Relaxed structures from a DFT study of the etch step (*NH)(*O)2SiF + HF(g) + NH3(g) → (*NH)(*O)SiF2 + *OH + NH3(g) (HF breaking the Si-O back bond, with NH3 as the proton's relay; NH in place of one of the site's O neighbours) on α-cristobalite SiO2(101) with 4.9 single silanols per nm²

They can include metastable forms, forms that only their symmetry keeps from distorting, and reference structures, such as a clean host or a free molecule. Many lattices were held, and may come from another functional. Learned potentials proposed many of the starting structures, and made any amorphous part.

A slab (2 F, 20 H, 2 N, 62 O and 32 Si atoms), relaxed in r2SCAN+rVV10 with the first 40 atoms held:
118
Lattice="12.8567 0 0 -2.0524 12.6918 0 0 0 25" pbc="T T F"
H 7.08 2.814 6
H 3.353 5.987 6
H -0.375 9.16 6
H 8.755 12.333 6
H 1.73 0.184 6.474
H 10.859 3.357 6.474
H 7.132 6.53 6.474
H 3.405 9.703 6.474
O 5.86 1.102 7.332
O 2.133 4.275 7.332
O 11.262 7.448 7.332
O 7.535 10.621 7.332
Si 6.589 2.542 7.355
Si 2.862 5.715 7.355
Si -0.866 8.888 7.355
Si 8.264 12.061 7.355
Si 2.254 0.295 7.843
O 9.267 0.518 7.774
Si 11.383 3.467 7.843
O 5.539 3.691 7.774
Si 7.656 6.64 7.843
O 1.812 6.864 7.774
Si 3.929 9.813 7.843
O 10.941 10.037 7.774
O 0 2.816 7.898
O 9.129 5.989 7.898
O 5.402 9.162 7.898
O 1.675 12.335 7.898
Si 5.232 0.017 8.345
O 2.383 1.84 8.29
Si 1.505 3.19 8.345
O 11.512 5.013 8.29
Si 10.634 6.363 8.345
O 7.785 8.186 8.29
Si 6.907 9.536 8.345
O 4.058 11.358 8.29
O 7.806 2.577 8.414
O 4.078 5.75 8.414
O 0.351 8.923 8.414
O 9.481 12.096 8.414
Si 5.38 4.893 8.843
Si 10.78 11.239 8.848
Si 9.104 1.714 8.855
O 10.405 2.675 8.866
O 6.679 5.852 8.865
Si 1.651 8.064 8.854
O 2.954 9.021 8.866
O -0.773 12.192 8.865
O 5.224 0.649 9.832
O 1.557 3.87 9.805
O 10.659 7.017 9.822
O 6.909 10.175 9.829
O 5.213 4.278 10.327
O 1.466 7.478 10.349
O 10.565 10.663 10.341
O 8.922 1.118 10.352
O 0.146 2.203 11.213
Si 4.555 0.445 11.287
Si 0.901 3.633 11.253
O 9.151 5.455 11.283
Si 9.995 6.835 11.275
O 5.448 8.582 11.321
Si 6.249 9.986 11.288
O 1.706 11.728 11.305
O 3.583 1.692 11.622
O -0.139 4.828 11.577
O 9.024 8.078 11.606
O 5.253 11.218 11.609
Si 9.48 1.402 11.849
Si 5.707 4.54 11.841
Si 1.956 7.704 11.879
Si 11.094 10.89 11.854
O 10.959 0.794 12.078
O 9.633 3.001 12.089
O 7.17 3.909 12.13
O 3.418 7.063 12.122
O -0.327 10.188 12.052
O 5.835 6.116 12.155
O 2.081 9.275 12.223
O -1.571 12.458 12.19
Si 12.508 1.143 12.336
Si 8.719 4.305 12.334
O 5.723 0.441 12.405
O 2.046 3.667 12.391
O 11.156 6.806 12.404
Si 4.959 7.46 12.387
O 7.42 10.008 12.405
Si 1.194 10.62 12.381
Si -0.372 5.94 12.734
Si 3.373 2.818 12.78
O 4.652 3.822 12.833
O 0.896 6.935 12.839
Si 8.764 9.191 12.757
Si 5.032 12.343 12.753
O 10.025 10.196 12.852
N 8.415 0.674 12.954
O -0.126 1.792 13.815
H 8.694 0.773 13.924
O 8.927 4.823 13.874
O 5.141 7.971 13.914
O 1.247 11.203 13.889
O -0.732 5.198 14.143
F 4.779 11.62 14.143
H 0.761 1.7 14.191
O 3.085 2.18 14.23
H 9.852 4.876 14.162
H 6.024 8.246 14.191
O 8.431 8.491 14.189
H -0.288 4.36 14.32
H 2.078 11.526 14.251
H 9.055 7.842 14.527
H 3.892 1.947 14.752
H 7.181 4.275 15.003
H 5.602 4.716 14.962
F 5.409 1.832 15.359
H 5.81 2.809 15.402
N 6.276 4.135 15.453
H 6.348 4.483 16.403

A slab (2 F, 20 H, 2 N, 62 O and 32 Si atoms), relaxed in r2SCAN+rVV10 with the first 40 atoms held:
118
Lattice="12.8567 0 0 -2.0524 12.6918 0 0 0 25" pbc="T T F"
H 7.08 2.814 6
H 3.353 5.987 6
H -0.375 9.16 6
H 8.755 12.333 6
H 1.73 0.184 6.474
H 10.859 3.357 6.474
H 7.132 6.53 6.474
H 3.405 9.703 6.474
O 5.86 1.102 7.332
O 2.133 4.275 7.332
O 11.262 7.448 7.332
O 7.535 10.621 7.332
Si 6.589 2.542 7.355
Si 2.862 5.715 7.355
Si -0.866 8.888 7.355
Si 8.264 12.061 7.355
Si 2.254 0.295 7.843
O 9.267 0.518 7.774
Si 11.383 3.467 7.843
O 5.539 3.691 7.774
Si 7.656 6.64 7.843
O 1.812 6.864 7.774
Si 3.929 9.813 7.843
O 10.941 10.037 7.774
O 0 2.816 7.898
O 9.129 5.989 7.898
O 5.402 9.162 7.898
O 1.675 12.335 7.898
Si 5.232 0.017 8.345
O 2.383 1.84 8.29
Si 1.505 3.19 8.345
O 11.512 5.013 8.29
Si 10.634 6.363 8.345
O 7.785 8.186 8.29
Si 6.907 9.536 8.345
O 4.058 11.358 8.29
O 7.806 2.577 8.414
O 4.078 5.75 8.414
O 0.351 8.923 8.414
O 9.481 12.096 8.414
Si 5.378 4.897 8.839
Si 10.782 11.242 8.847
Si 9.098 1.708 8.853
O 10.403 2.671 8.866
O 6.685 5.844 8.87
Si 1.647 8.065 8.851
O 2.954 9.014 8.867
O -0.774 12.199 8.863
O 5.291 0.644 9.828
O 1.587 3.865 9.812
O 10.642 6.98 9.838
O 6.921 10.166 9.831
O 8.869 1.081 10.322
O 5.18 4.318 10.338
O 1.403 7.493 10.343
O 10.614 10.679 10.351
O 0.205 2.168 11.194
O 1.776 11.641 11.207
Si 4.649 0.349 11.272
Si 0.957 3.594 11.264
Si 10.044 6.814 11.324
Si 6.268 10.057 11.313
O 9.249 5.404 11.419
O 5.441 8.646 11.356
O 3.629 1.586 11.578
O -0.082 4.772 11.631
O 5.372 11.347 11.623
O 9.062 8.04 11.661
Si 9.463 1.273 11.812
Si 5.713 4.567 11.835
Si 1.978 7.658 11.848
O 10.984 0.711 11.877
O 3.445 7.004 11.936
Si -1.714 10.894 11.864
O 9.607 2.882 12.092
O 7.167 3.893 12.072
O -0.268 10.216 12.086
O 5.821 6.122 12.235
O -1.528 12.461 12.243
Si 12.481 1.11 12.271
O 2.118 9.215 12.265
Si 1.279 10.593 12.342
O 2.12 3.581 12.4
Si 8.729 4.202 12.352
O 11.258 6.819 12.395
Si 4.937 7.487 12.365
O 7.464 9.968 12.413
O 5.723 0.342 12.46
Si 3.44 2.705 12.72
O 4.711 3.735 12.835
Si -0.315 5.91 12.761
Si 8.81 9.183 12.792
O 10.08 10.192 12.85
O 0.979 6.873 12.858
N 8.515 0.532 13
Si 5.017 12.259 13.028
O 12.544 1.802 13.758
F 4.648 10.863 13.846
O 1.463 11.285 13.814
H 8.777 0.854 13.924
O 5.012 7.974 13.903
O 8.798 4.564 13.955
H 4.976 8.928 14.059
H 3.427 1.038 14.187
O 3.288 1.995 14.183
H 5.792 3.179 14.218
O -0.69 5.18 14.174
H 2.338 11.161 14.206
H 0.473 1.595 14.275
H -0.367 4.276 14.273
H 9.671 4.798 14.298
O 8.62 8.53 14.266
F 6.754 0.304 14.633
H 7.368 3.405 14.734
H 6.654 1.82 14.764
H 9.415 8.427 14.792
N 6.505 2.868 14.899
H 6.162 3.044 15.838

A slab (2 F, 20 H, 2 N, 62 O and 32 Si atoms), relaxed in r2SCAN+rVV10 with the first 40 atoms held:
118
Lattice="12.8567 0 0 -2.0524 12.6918 0 0 0 25" pbc="T T F"
H 7.08 2.814 6
H 3.353 5.987 6
H -0.375 9.16 6
H 8.755 12.333 6
H 1.73 0.184 6.474
H 10.859 3.357 6.474
H 7.132 6.53 6.474
H 3.405 9.703 6.474
O 5.86 1.102 7.332
O 2.133 4.275 7.332
O 11.262 7.448 7.332
O 7.535 10.621 7.332
Si 6.589 2.542 7.355
Si 2.862 5.715 7.355
Si -0.866 8.888 7.355
Si 8.264 12.061 7.355
Si 2.254 0.295 7.843
O 9.267 0.518 7.774
Si 11.383 3.467 7.843
O 5.539 3.691 7.774
Si 7.656 6.64 7.843
O 1.812 6.864 7.774
Si 3.929 9.813 7.843
O 10.941 10.037 7.774
O 0 2.816 7.898
O 9.129 5.989 7.898
O 5.402 9.162 7.898
O 1.675 12.335 7.898
Si 5.232 0.017 8.345
O 2.383 1.84 8.29
Si 1.505 3.19 8.345
O 11.512 5.013 8.29
Si 10.634 6.363 8.345
O 7.785 8.186 8.29
Si 6.907 9.536 8.345
O 4.058 11.358 8.29
O 7.806 2.577 8.414
O 4.078 5.75 8.414
O 0.351 8.923 8.414
O 9.481 12.096 8.414
Si 5.377 4.897 8.838
Si 10.78 11.241 8.849
Si 9.093 1.705 8.867
O 10.403 2.665 8.869
O 6.688 5.841 8.869
Si 1.654 8.066 8.86
O 2.955 9.022 8.866
O -0.773 12.196 8.867
O 5.281 0.695 9.796
O 1.585 3.817 9.833
O 10.662 6.961 9.844
O 6.877 10.249 9.788
O 5.156 4.336 10.339
O 8.85 1.102 10.356
O 1.493 7.509 10.372
O 10.596 10.676 10.351
O 0.172 2.138 11.247
O 5.679 8.437 11.215
Si 4.876 0.382 11.317
Si 0.977 3.538 11.294
Si 10.112 6.754 11.344
Si 6.327 9.927 11.267
O 9.346 5.328 11.442
O 2.089 11.63 11.367
O 3.778 1.512 11.741
O -0.024 4.735 11.68
O 9.094 7.941 11.7
O 5.179 10.962 11.743
Si 5.748 4.522 11.824
Si -1.672 10.858 11.848
O 10.945 0.642 11.911
Si 9.432 1.239 11.864
O 7.198 3.813 11.942
Si 2.061 7.671 11.887
O -0.168 10.286 11.932
O 3.554 7.066 12.023
O 6.191 0.508 12.239
O 9.593 2.827 12.196
O 7.617 10.008 12.236
Si 12.445 1.067 12.299
O 5.913 6.05 12.291
O -1.575 12.415 12.293
O 2.155 3.473 12.41
Si 8.722 4.167 12.361
O 11.345 6.793 12.387
Si 5.095 7.446 12.352
O 2.151 9.214 12.351
Si 1.345 10.615 12.388
Si 3.518 2.702 12.786
O 4.754 3.747 12.847
Si -0.234 5.893 12.795
Si 8.869 9.143 12.769
O 1.075 6.838 12.866
O 10.203 10.061 12.853
Si 5.153 12.008 13.033
N 8.574 0.395 13.088
H 6.438 1.755 13.536
H 7.226 12.654 13.681
O 12.551 1.798 13.765
O 5.36 8.073 13.827
O 8.612 4.571 13.944
O 1.326 11.274 13.877
H 5.344 9.037 13.956
F 5.88 10.868 14.066
O -0.579 5.202 14.227
H 2.212 11.452 14.232
F 3.983 12.06 14.248
O 3.503 2.1 14.313
H -0.262 4.299 14.342
O 8.589 8.572 14.258
H 3.098 1.229 14.406
H 9.391 4.944 14.373
H 7.679 8.299 14.428
H 12.469 1.231 14.536
N 6.469 2.199 14.485
H 7.015 3.065 14.453
H 5.494 2.371 14.762
H 6.906 1.525 15.11

A slab (2 F, 20 H, 2 N, 62 O and 32 Si atoms), relaxed in r2SCAN+rVV10 with the first 40 atoms held:
118
Lattice="12.8567 0 0 -2.0524 12.6918 0 0 0 25" pbc="T T F"
H 7.08 2.814 6
H 3.353 5.987 6
H -0.375 9.16 6
H 8.755 12.333 6
H 1.73 0.184 6.474
H 10.859 3.357 6.474
H 7.132 6.53 6.474
H 3.405 9.703 6.474
O 5.86 1.102 7.332
O 2.133 4.275 7.332
O 11.262 7.448 7.332
O 7.535 10.621 7.332
Si 6.589 2.542 7.355
Si 2.862 5.715 7.355
Si -0.866 8.888 7.355
Si 8.264 12.061 7.355
Si 2.254 0.295 7.843
O 9.267 0.518 7.774
Si 11.383 3.467 7.843
O 5.539 3.691 7.774
Si 7.656 6.64 7.843
O 1.812 6.864 7.774
Si 3.929 9.813 7.843
O 10.941 10.037 7.774
O 0 2.816 7.898
O 9.129 5.989 7.898
O 5.402 9.162 7.898
O 1.675 12.335 7.898
Si 5.232 0.017 8.345
O 2.383 1.84 8.29
Si 1.505 3.19 8.345
O 11.512 5.013 8.29
Si 10.634 6.363 8.345
O 7.785 8.186 8.29
Si 6.907 9.536 8.345
O 4.058 11.358 8.29
O 7.806 2.577 8.414
O 4.078 5.75 8.414
O 0.351 8.923 8.414
O 9.481 12.096 8.414
Si 5.382 4.894 8.845
Si 9.095 1.709 8.865
O 10.407 2.664 8.868
O 6.682 5.852 8.866
Si 1.652 8.067 8.853
O 2.956 9.02 8.867
Si 10.78 11.239 8.853
O -0.772 12.194 8.869
O 5.253 0.703 9.798
O 1.548 3.804 9.838
O 10.718 6.993 9.825
O 6.848 10.219 9.81
O 5.217 4.309 10.342
O 8.851 1.126 10.357
O 1.466 7.499 10.354
O 10.588 10.673 10.356
O 9.317 5.265 11.207
Si 4.645 0.518 11.274
O 0.141 2.129 11.295
Si 0.902 3.556 11.289
Si 10.086 6.688 11.27
O 5.67 8.435 11.308
Si 6.403 9.874 11.317
O 1.995 11.704 11.333
O 3.458 1.607 11.545
O -0.12 4.759 11.614
O 9.044 7.85 11.638
O 10.893 0.609 11.886
Si 9.422 1.292 11.87
Si 5.729 4.487 11.864
Si 2.01 7.685 11.87
Si -1.69 10.833 11.862
O 3.49 7.059 12.027
O -0.176 10.301 11.953
O 5.431 10.991 11.989
O 7.208 3.87 12.094
O 9.613 2.867 12.22
O 7.722 9.956 12.236
O 5.842 0.797 12.299
Si 12.381 1.046 12.323
Si 8.765 4.232 12.327
O 5.846 6.029 12.308
O 2.142 9.24 12.285
O -1.652 12.382 12.336
O 2.047 3.609 12.436
O 11.233 6.732 12.41
Si 5.019 7.416 12.396
Si 1.343 10.642 12.366
Si 3.372 2.725 12.719
Si 8.919 9.02 12.746
O 4.67 3.688 12.796
Si -0.292 5.887 12.765
O 0.986 6.874 12.832
O 10.25 9.934 12.847
N 8.466 0.623 13.116
H 5.854 1.299 13.146
Si 5.679 11.809 13.363
H 7.904 1.351 13.56
O 12.443 1.779 13.785
O 8.95 4.891 13.815
O 5.092 8.056 13.881
O 1.381 11.277 13.867
H 9.862 4.903 14.14
H 2.879 1.14 14.215
O 3.304 2.005 14.18
O -0.62 5.179 14.196
H 5.953 8.321 14.228
O 8.503 8.377 14.181
H 2.267 11.372 14.24
F 4.333 11.881 14.219
H 8.73 7.45 14.316
H -0.174 4.344 14.376
F 6.554 10.947 14.373
H 12.122 1.275 14.538
N 6.27 2.147 14.781
H 6.642 3.092 14.776
H 5.271 2.23 14.96
H 6.672 1.667 15.581

A slab (2 F, 20 H, 2 N, 62 O and 32 Si atoms), relaxed in r2SCAN+rVV10 with the first 40 atoms held:
118
Lattice="12.8567 0 0 -2.0524 12.6918 0 0 0 25" pbc="T T F"
H 7.08 2.814 6
H 3.353 5.987 6
H -0.375 9.16 6
H 8.755 12.333 6
H 1.73 0.184 6.474
H 10.859 3.357 6.474
H 7.132 6.53 6.474
H 3.405 9.703 6.474
O 5.86 1.102 7.332
O 2.133 4.275 7.332
O 11.262 7.448 7.332
O 7.535 10.621 7.332
Si 6.589 2.542 7.355
Si 2.862 5.715 7.355
Si -0.866 8.888 7.355
Si 8.264 12.061 7.355
Si 2.254 0.295 7.843
O 9.267 0.518 7.774
Si 11.383 3.467 7.843
O 5.539 3.691 7.774
Si 7.656 6.64 7.843
O 1.812 6.864 7.774
Si 3.929 9.813 7.843
O 10.941 10.037 7.774
O 0 2.816 7.898
O 9.129 5.989 7.898
O 5.402 9.162 7.898
O 1.675 12.335 7.898
Si 5.232 0.017 8.345
O 2.383 1.84 8.29
Si 1.505 3.19 8.345
O 11.512 5.013 8.29
Si 10.634 6.363 8.345
O 7.785 8.186 8.29
Si 6.907 9.536 8.345
O 4.058 11.358 8.29
O 7.806 2.577 8.414
O 4.078 5.75 8.414
O 0.351 8.923 8.414
O 9.481 12.096 8.414
Si 5.379 4.892 8.847
Si 9.103 1.715 8.851
O 10.406 2.672 8.865
O 6.68 5.85 8.865
Si 1.651 8.063 8.854
O 2.953 9.022 8.867
Si 10.779 11.239 8.853
O -0.772 12.193 8.866
O 5.229 0.642 9.838
O 1.56 3.874 9.801
O 10.67 7.019 9.816
O 6.909 10.181 9.828
O 8.899 1.112 10.338
O 5.206 4.291 10.338
O 1.467 7.475 10.349
O 10.575 10.681 10.355
O 0.173 2.217 11.248
Si 4.567 0.423 11.292
Si 0.918 3.651 11.255
O 9.197 5.445 11.305
Si 10.025 6.83 11.276
O 5.504 8.542 11.308
Si 6.28 9.96 11.295
O 1.733 11.701 11.304
O 3.569 1.647 11.639
O -0.119 4.843 11.579
O 9.04 8.065 11.593
O 5.265 11.177 11.645
Si 9.486 1.389 11.826
Si 5.752 4.513 11.846
Si 1.983 7.675 11.874
Si -1.761 10.891 11.876
O 10.966 0.753 11.966
O 9.664 2.976 12.103
O 7.216 3.869 12.066
O 3.454 7.047 12.08
O -0.312 10.208 12.061
O 5.861 6.082 12.199
O 2.098 9.247 12.235
O -1.577 12.455 12.245
Si 12.488 1.136 12.329
O 5.749 0.446 12.408
O 2.1 3.702 12.359
Si 8.758 4.294 12.352
O 11.203 6.835 12.384
Si 4.99 7.435 12.384
O 7.455 10.005 12.402
Si 1.22 10.594 12.38
Si 3.392 2.818 12.753
O 4.725 3.734 12.838
Si -0.349 5.946 12.75
Si 8.782 9.157 12.762
Si 5.067 12.332 12.752
N 8.431 0.673 12.949
O 0.948 6.905 12.854
O 10.042 10.165 12.867
O -0.124 1.72 13.831
H 8.555 1.063 13.885
O 9.026 4.868 13.851
O 5.13 8.006 13.892
O 1.36 11.195 13.882
H -0.394 2.625 14.028
H 5.819 1.715 14.186
O 3.218 2.204 14.247
O -0.631 5.177 14.157
H 6.021 8.189 14.217
O 8.436 8.418 14.17
F 4.759 11.68 14.176
H 2.377 1.766 14.428
H 11.282 5.116 14.367
H 8.88 7.586 14.368
H 2.149 10.951 14.375
H 8.8 4.161 14.514
N 6.06 2.05 15.119
H 7.243 2.434 15.147
F 8.379 2.72 15.12
H 5.384 2.778 15.333
H 5.901 1.28 15.762

A slab (2 F, 20 H, 2 N, 62 O and 32 Si atoms), relaxed in r2SCAN+rVV10 with the first 40 atoms held:
118
Lattice="12.8567 0 0 -2.0524 12.6918 0 0 0 25" pbc="T T F"
H 7.08 2.814 6
H 3.353 5.987 6
H -0.375 9.16 6
H 8.755 12.333 6
H 1.73 0.184 6.474
H 10.859 3.357 6.474
H 7.132 6.53 6.474
H 3.405 9.703 6.474
O 5.86 1.102 7.332
O 2.133 4.275 7.332
O 11.262 7.448 7.332
O 7.535 10.621 7.332
Si 6.589 2.542 7.355
Si 2.862 5.715 7.355
Si -0.866 8.888 7.355
Si 8.264 12.061 7.355
Si 2.254 0.295 7.843
O 9.267 0.518 7.774
Si 11.383 3.467 7.843
O 5.539 3.691 7.774
Si 7.656 6.64 7.843
O 1.812 6.864 7.774
Si 3.929 9.813 7.843
O 10.941 10.037 7.774
O 0 2.816 7.898
O 9.129 5.989 7.898
O 5.402 9.162 7.898
O 1.675 12.335 7.898
Si 5.232 0.017 8.345
O 2.383 1.84 8.29
Si 1.505 3.19 8.345
O 11.512 5.013 8.29
Si 10.634 6.363 8.345
O 7.785 8.186 8.29
Si 6.907 9.536 8.345
O 4.058 11.358 8.29
O 7.806 2.577 8.414
O 4.078 5.75 8.414
O 0.351 8.923 8.414
O 9.481 12.096 8.414
Si 10.774 11.239 8.847
Si 9.106 1.717 8.856
O 10.408 2.674 8.865
Si 5.378 4.89 8.855
O 6.679 5.849 8.864
Si 1.651 8.066 8.857
O 2.955 9.021 8.867
O -0.772 12.185 8.868
O 5.259 0.63 9.837
O 1.556 3.856 9.812
O 10.681 7.031 9.81
O 6.91 10.165 9.832
O 5.198 4.295 10.348
O 10.497 10.678 10.335
O 8.932 1.142 10.362
O 1.456 7.52 10.367
O 0.198 2.13 11.214
O 9.178 5.388 11.178
Si 9.995 6.782 11.242
O 1.693 11.678 11.24
Si 4.564 0.389 11.268
Si 0.921 3.58 11.263
O 5.472 8.523 11.303
Si 6.26 9.937 11.289
O 3.57 1.617 11.585
O -0.136 4.753 11.606
O 8.993 7.997 11.584
O 5.254 11.161 11.618
Si 11.038 10.839 11.848
Si 9.475 1.413 11.868
Si 5.691 4.503 11.88
Si 1.924 7.702 11.911
O -0.368 10.144 11.943
O 10.956 0.801 12.1
O 7.178 3.914 12.109
O 3.396 7.093 12.138
O 9.623 2.999 12.179
O 5.776 6.073 12.241
Si 8.719 4.33 12.323
O 2.01 9.263 12.346
Si 1.129 10.611 12.325
O -1.609 12.392 12.261
O 5.7 0.356 12.419
Si 12.511 1.112 12.356
O 2.077 3.613 12.391
O 11.149 6.751 12.375
Si 4.945 7.449 12.408
O 7.432 9.963 12.403
Si -0.389 5.886 12.738
Si 5.038 12.297 12.745
Si 3.38 2.721 12.771
O 4.674 3.692 12.844
O 0.875 6.889 12.84
Si 8.745 9.09 12.754
N 8.398 0.656 12.943
O 10.012 10.095 12.854
O -0.104 1.791 13.82
O 8.95 5.016 13.788
O 1.197 11.283 13.814
H 8.623 0.818 13.919
O 5.125 8.052 13.902
H 0.949 12.216 13.882
H 0.813 1.788 14.14
O 3.014 1.96 14.147
H 9.863 4.988 14.112
O -0.76 5.167 14.154
H 6.03 8.194 14.208
O 8.415 8.339 14.159
F 4.848 11.587 14.16
H -0.373 4.299 14.319
H 8.711 7.425 14.253
H 3.712 1.7 14.824
H 2.309 11.05 15.442
F 4.709 1.174 15.822
H 4.81 0.076 16.018
H 3.825 11.187 16.056
N 2.863 11.481 16.185
H 2.53 11.156 17.085

A slab (2 F, 20 H, 2 N, 62 O and 32 Si atoms), relaxed in r2SCAN+rVV10 with the first 40 atoms held:
118
Lattice="12.8567 0 0 -2.0524 12.6918 0 0 0 25" pbc="T T F"
H 7.08 2.814 6
H 3.353 5.987 6
H -0.375 9.16 6
H 8.755 12.333 6
H 1.73 0.184 6.474
H 10.859 3.357 6.474
H 7.132 6.53 6.474
H 3.405 9.703 6.474
O 5.86 1.102 7.332
O 2.133 4.275 7.332
O 11.262 7.448 7.332
O 7.535 10.621 7.332
Si 6.589 2.542 7.355
Si 2.862 5.715 7.355
Si -0.866 8.888 7.355
Si 8.264 12.061 7.355
Si 2.254 0.295 7.843
O 9.267 0.518 7.774
Si 11.383 3.467 7.843
O 5.539 3.691 7.774
Si 7.656 6.64 7.843
O 1.812 6.864 7.774
Si 3.929 9.813 7.843
O 10.941 10.037 7.774
O 0 2.816 7.898
O 9.129 5.989 7.898
O 5.402 9.162 7.898
O 1.675 12.335 7.898
Si 5.232 0.017 8.345
O 2.383 1.84 8.29
Si 1.505 3.19 8.345
O 11.512 5.013 8.29
Si 10.634 6.363 8.345
O 7.785 8.186 8.29
Si 6.907 9.536 8.345
O 4.058 11.358 8.29
O 7.806 2.577 8.414
O 4.078 5.75 8.414
O 0.351 8.923 8.414
O 9.481 12.096 8.414
Si 10.78 11.239 8.845
Si 9.106 1.717 8.852
O 10.407 2.674 8.866
Si 5.377 4.893 8.858
O 6.682 5.846 8.864
Si 1.647 8.065 8.85
O 2.954 9.019 8.868
O -0.773 12.193 8.865
O 5.263 0.65 9.829
O 1.552 3.862 9.81
O 10.676 6.997 9.825
O 6.908 10.153 9.841
O 1.408 7.499 10.341
O 10.567 10.668 10.338
O 8.944 1.115 10.351
O 5.182 4.324 10.357
O 0.113 2.214 11.218
O 1.724 11.683 11.221
Si 4.562 0.404 11.255
Si 0.891 3.634 11.256
O 9.167 5.468 11.329
Si 10.028 6.835 11.289
Si 6.313 9.944 11.327
O 5.529 8.54 11.403
O 3.551 1.619 11.575
O -0.13 4.829 11.6
O 9.091 8.112 11.578
O 5.327 11.196 11.657
Si -1.747 10.905 11.841
Si 9.465 1.429 11.854
Si 5.682 4.524 11.891
Si 1.96 7.678 11.853
O 3.423 7.027 11.961
O -0.305 10.212 12.027
O 10.93 0.781 12.111
O 9.602 3.011 12.131
O 7.157 3.887 12.078
O 2.094 9.247 12.249
O -1.567 12.478 12.171
Si 12.486 1.146 12.334
O 5.782 6.078 12.304
Si 1.229 10.603 12.328
O 5.697 0.4 12.41
O 2.052 3.639 12.385
Si 8.683 4.33 12.375
O 11.199 6.819 12.402
Si 4.913 7.443 12.446
O 7.503 10.015 12.42
Si 3.353 2.743 12.731
O 4.652 3.695 12.836
Si -0.35 5.942 12.763
O 0.933 6.923 12.849
Si 8.84 9.16 12.783
Si 5.022 12.327 12.756
O 10.061 10.236 12.87
N 8.369 0.72 12.975
H 8.198 1.349 13.756
O -0.144 1.768 13.826
O 1.406 11.309 13.791
O 8.791 4.81 13.914
O 4.823 8.009 13.936
H 0.78 1.783 14.126
O 2.977 1.997 14.135
O -0.679 5.222 14.181
H 9.606 5.225 14.221
O 8.711 8.418 14.197
F 4.781 11.65 14.175
H 3.362 1.125 14.281
H -0.349 4.328 14.32
H 7.451 12.043 14.292
H 5.503 8.53 14.419
H 1.956 10.841 14.427
H 7.895 8.597 14.722
H 8.775 11.235 14.857
N 7.804 11.466 15.062
H 7.146 10.436 15.186
F 6.601 9.377 15.316
H 7.78 12.016 15.916

A slab (2 F, 20 H, 2 N, 62 O and 32 Si atoms), relaxed in r2SCAN+rVV10 with the first 40 atoms held:
118
Lattice="12.8567 0 0 -2.0524 12.6918 0 0 0 25" pbc="T T F"
H 7.08 2.814 6
H 3.353 5.987 6
H -0.375 9.16 6
H 8.755 12.333 6
H 1.73 0.184 6.474
H 10.859 3.357 6.474
H 7.132 6.53 6.474
H 3.405 9.703 6.474
O 5.86 1.102 7.332
O 2.133 4.275 7.332
O 11.262 7.448 7.332
O 7.535 10.621 7.332
Si 6.589 2.542 7.355
Si 2.862 5.715 7.355
Si -0.866 8.888 7.355
Si 8.264 12.061 7.355
Si 2.254 0.295 7.843
O 9.267 0.518 7.774
Si 11.383 3.467 7.843
O 5.539 3.691 7.774
Si 7.656 6.64 7.843
O 1.812 6.864 7.774
Si 3.929 9.813 7.843
O 10.941 10.037 7.774
O 0 2.816 7.898
O 9.129 5.989 7.898
O 5.402 9.162 7.898
O 1.675 12.335 7.898
Si 5.232 0.017 8.345
O 2.383 1.84 8.29
Si 1.505 3.19 8.345
O 11.512 5.013 8.29
Si 10.634 6.363 8.345
O 7.785 8.186 8.29
Si 6.907 9.536 8.345
O 4.058 11.358 8.29
O 7.806 2.577 8.414
O 4.078 5.75 8.414
O 0.351 8.923 8.414
O 9.481 12.096 8.414
Si 5.377 4.897 8.838
Si 10.78 11.241 8.849
Si 9.093 1.705 8.867
O 10.403 2.664 8.869
O 6.687 5.842 8.87
Si 1.654 8.067 8.859
O 2.956 9.021 8.867
O -0.773 12.196 8.868
O 5.285 0.694 9.796
O 1.589 3.818 9.833
O 10.663 6.96 9.845
O 6.878 10.248 9.788
O 5.152 4.338 10.339
O 8.849 1.102 10.356
O 1.49 7.513 10.374
O 10.596 10.681 10.354
O 0.166 2.139 11.239
O 5.683 8.442 11.224
Si 4.877 0.38 11.315
Si 0.977 3.535 11.292
Si 10.113 6.757 11.346
Si 6.329 9.932 11.269
O 9.338 5.337 11.448
O 2.092 11.626 11.363
O 3.775 1.508 11.732
O -0.023 4.734 11.676
O 9.101 7.95 11.701
O 5.182 10.969 11.743
Si 5.742 4.522 11.824
O 10.944 0.647 11.913
Si 9.431 1.243 11.864
O 7.193 3.813 11.939
Si 2.059 7.672 11.889
O -0.168 10.292 11.936
Si -1.672 10.863 11.851
O 3.553 7.071 12.023
O 6.187 0.508 12.242
O 9.592 2.833 12.187
O 7.623 10.017 12.234
Si 12.444 1.071 12.297
O 5.908 6.049 12.294
O -1.576 12.42 12.298
O 2.151 3.466 12.411
Si 8.716 4.17 12.359
O 11.348 6.792 12.388
Si 5.093 7.448 12.355
O 2.146 9.214 12.361
Si 1.346 10.618 12.389
Si 3.516 2.694 12.783
O 4.748 3.744 12.845
Si -0.232 5.889 12.793
Si 8.871 9.15 12.77
O 1.076 6.835 12.867
O 10.206 10.066 12.859
Si 5.155 12.013 13.035
N 8.573 0.403 13.09
H 6.443 1.773 13.538
H 7.225 12.667 13.686
O 12.549 1.806 13.762
O 5.354 8.072 13.833
O 8.602 4.564 13.945
O 1.33 11.289 13.875
H 5.34 9.036 13.96
F 5.883 10.869 14.063
O -0.572 5.189 14.222
H 2.216 11.454 14.235
O 3.503 2.08 14.305
H -0.285 4.272 14.312
O 8.582 8.577 14.257
F 3.99 12.066 14.255
H 3.141 1.188 14.378
H 9.38 4.93 14.379
H 7.668 8.315 14.423
H 12.567 1.23 14.53
N 6.476 2.213 14.487
H 7.023 3.08 14.458
H 5.502 2.383 14.767
H 6.916 1.537 15.108
